Relaxed structures: P-3m1 MgBe2N2(0001) on 4H SiC(10-10)

4 cells of MgBe2N2(0001) on 1 of SiC(10-10), with [11-20] along [1-210]; the film is strained by +4.7% and −1.1% in the plane and −0.3% along its normal. The learned potential PET-MAD placed the film on the substrate, for up to three pairs of terminations. DFT then relaxed up to 6 Å on each side of the interface, with the rest of the substrate held and the rest of the film rigid, and the same atoms of each slab alone.

The interface (32 Be, 28 C, 16 Mg, 32 N and 28 Si atoms), relaxed in r2SCAN+rVV10:
136
Lattice="3.074 0 0 0 10.0628 0 0 0 51.2" pbc="T T F"
C 1.536 0.694 6.761
Si 1.536 2.399 6.823
C 3.072 3.258 7.38
Si 3.072 9.985 7.37
C 3.071 8.194 7.607
Si 3.072 5.066 7.676
Si 1.535 7.62 8.342
C 1.536 5.689 8.414
C 3.073 0.627 9.288
Si 0 2.467 9.323
C 1.536 3.169 10.147
Si 1.536 0.002 10.159
Si 1.537 5.047 10.219
C 1.536 8.179 10.195
C 3.073 5.664 11.063
Si 0 7.579 11.057
C 1.537 0.625 11.953
Si 1.537 2.516 11.953
Si 0 0.001 12.84
C 0 3.147 12.84
Si 0 5.033 12.84
C 0 8.178 12.84
C 1.537 5.656 13.727
Si 1.537 7.548 13.727
C 0 0.625 14.615
Si 0 2.516 14.615
Si 1.537 0.001 15.502
C 1.537 3.147 15.502
Si 1.537 5.033 15.502
C 1.537 8.178 15.502
C 0 5.656 16.39
Si 0 7.548 16.39
C 1.537 0.625 17.277
Si 1.537 2.516 17.277
Si 0 0.001 18.164
C 0 3.147 18.164
Si 0 5.033 18.164
C 0 8.178 18.164
C 1.537 5.656 19.052
Si 1.537 7.548 19.052
C 0 0.623 19.964
Si 0 2.522 19.968
Si 1.537 5.015 20.786
Si 1.537 0.015 20.858
C 1.537 3.131 20.861
C 1.537 8.191 20.856
C 0 5.649 21.604
Si 0 7.512 21.698
C 1.537 0.636 22.682
Si 1.535 2.569 22.714
Si 0 4.992 23.354
Si 0 0.002 23.514
C 0 8.187 23.545
C 3.072 3.156 23.578
C 1.537 5.666 24.057
Si 1.537 7.397 24.278
N 0 0.28 25.308
Be 1.537 1.077 25.461
Be 0 3.185 25.504
Be 0 8.697 25.532
Be 1.537 5.138 25.626
N 1.537 7.924 26.043
N 1.538 2.436 26.279
N 0 4.827 26.362
Mg 0.001 6.564 27.42
Mg 0.001 1.701 27.503
Mg 1.538 4.036 27.633
Mg 1.538 9.053 27.727
N 0.001 8.233 28.942
N 1.538 0.666 28.952
N 0.001 3.184 29.036
N 1.538 5.726 28.989
Be 0.001 4.892 29.445
Be 1.538 2.372 29.471
Be 1.538 7.337 29.455
Be 0.001 9.938 29.459
Be 1.539 0.672 30.737
Be 0.002 3.188 30.737
Be 1.539 5.703 30.737
Be 0.002 8.219 30.737
N 1.537 2.352 31.22
N 0 4.868 31.22
N 1.537 7.383 31.22
N 0 9.899 31.22
Mg 0.001 1.508 32.615
Mg 1.538 4.024 32.615
Mg 0.001 6.54 32.615
Mg 1.538 9.055 32.615
N 1.541 0.663 34.009
N 0.004 3.179 34.009
N 1.541 5.695 34.009
N 0.004 8.21 34.009
Be 1.538 2.344 34.492
Be 0.001 4.86 34.492
Be 1.538 7.375 34.492
Be 0.001 9.891 34.492
Be 1.539 0.672 35.774
Be 0.002 3.188 35.774
Be 1.539 5.703 35.774
Be 0.002 8.219 35.774
N 1.537 2.352 36.256
N 0 4.868 36.256
N 1.537 7.383 36.256
N 0 9.899 36.256
Mg 0.001 1.508 37.651
Mg 1.538 4.024 37.651
Mg 0.001 6.54 37.651
Mg 1.538 9.055 37.651
N 1.541 0.663 39.045
N 0.004 3.179 39.045
N 1.541 5.695 39.045
N 0.004 8.21 39.045
Be 1.538 2.344 39.528
Be 0.001 4.86 39.528
Be 1.538 7.375 39.528
Be 0.001 9.891 39.528
Be 1.544 0.654 40.801
Be 0.007 3.17 40.801
Be 1.544 5.686 40.801
Be 0.007 8.201 40.801
N 1.543 2.331 41.275
N 0.006 4.847 41.275
N 1.543 7.362 41.275
N 0.006 9.878 41.275
Mg 0.011 1.46 42.676
Mg 1.548 3.976 42.676
Mg 0.011 6.492 42.676
Mg 1.548 9.007 42.676
N 1.548 0.584 44.12
N 0.011 3.1 44.12
N 1.548 5.615 44.12
N 0.011 8.131 44.12
Be 1.547 2.253 44.464
Be 0.01 4.769 44.464
Be 1.547 7.285 44.464
Be 0.01 9.8 44.464

The strained slab of P-3m1 MgBe2N2(0001) alone (32 Be, 16 Mg and 32 N atoms), relaxed in r2SCAN+rVV10:
80
Lattice="3.074 0 0 0 10.0628 0 0 0 32" pbc="T T F"
Be 1.541 0.761 6.659
Be 0.004 3.277 6.66
Be 1.541 5.793 6.66
Be 0.004 8.308 6.659
N 1.541 2.429 7
N 0.004 4.945 7
N 1.541 7.461 7
N 0.004 9.976 7
Mg 0.004 1.551 8.449
Mg 1.541 4.066 8.449
Mg 0.004 6.582 8.449
Mg 1.541 9.098 8.449
N 1.541 0.681 9.848
N 0.004 3.197 9.849
N 1.54 5.713 9.848
N 0.004 8.229 9.848
Be 1.54 2.36 10.329
Be 0.004 4.876 10.329
Be 1.541 7.391 10.329
Be 0.004 9.907 10.329
Be 1.541 0.672 11.604
Be 0.004 3.188 11.604
Be 1.541 5.703 11.604
Be 0.004 8.219 11.604
N 1.539 2.352 12.087
N 0.002 4.868 12.087
N 1.539 7.384 12.087
N 0.002 9.899 12.087
Mg 0.004 1.508 13.482
Mg 1.541 4.024 13.482
Mg 0.004 6.54 13.482
Mg 1.541 9.055 13.482
N 1.543 0.664 14.876
N 0.006 3.179 14.876
N 1.543 5.695 14.876
N 0.006 8.211 14.876
Be 1.54 2.344 15.358
Be 0.003 4.86 15.358
Be 1.54 7.375 15.358
Be 0.003 9.891 15.358
Be 1.541 0.672 16.64
Be 0.004 3.188 16.64
Be 1.541 5.703 16.64
Be 0.004 8.219 16.64
N 1.539 2.352 17.123
N 0.002 4.868 17.123
N 1.539 7.384 17.123
N 0.002 9.899 17.123
Mg 0.004 1.508 18.518
Mg 1.541 4.024 18.518
Mg 0.004 6.54 18.518
Mg 1.541 9.055 18.518
N 1.543 0.664 19.912
N 0.006 3.179 19.912
N 1.543 5.695 19.912
N 0.006 8.211 19.912
Be 1.54 2.344 20.395
Be 0.003 4.86 20.395
Be 1.54 7.375 20.395
Be 0.003 9.891 20.395
Be 1.546 0.655 21.668
Be 0.009 3.17 21.668
Be 1.546 5.686 21.668
Be 0.009 8.202 21.668
N 1.546 2.331 22.142
N 0.009 4.847 22.142
N 1.546 7.363 22.142
N 0.009 9.878 22.142
Mg 0.013 1.46 23.543
Mg 1.55 3.976 23.543
Mg 0.013 6.492 23.543
Mg 1.55 9.007 23.543
N 1.55 0.584 24.987
N 0.013 3.1 24.987
N 1.55 5.616 24.987
N 0.013 8.131 24.987
Be 1.549 2.254 25.331
Be 0.012 4.769 25.331
Be 1.549 7.285 25.331
Be 0.012 9.801 25.331
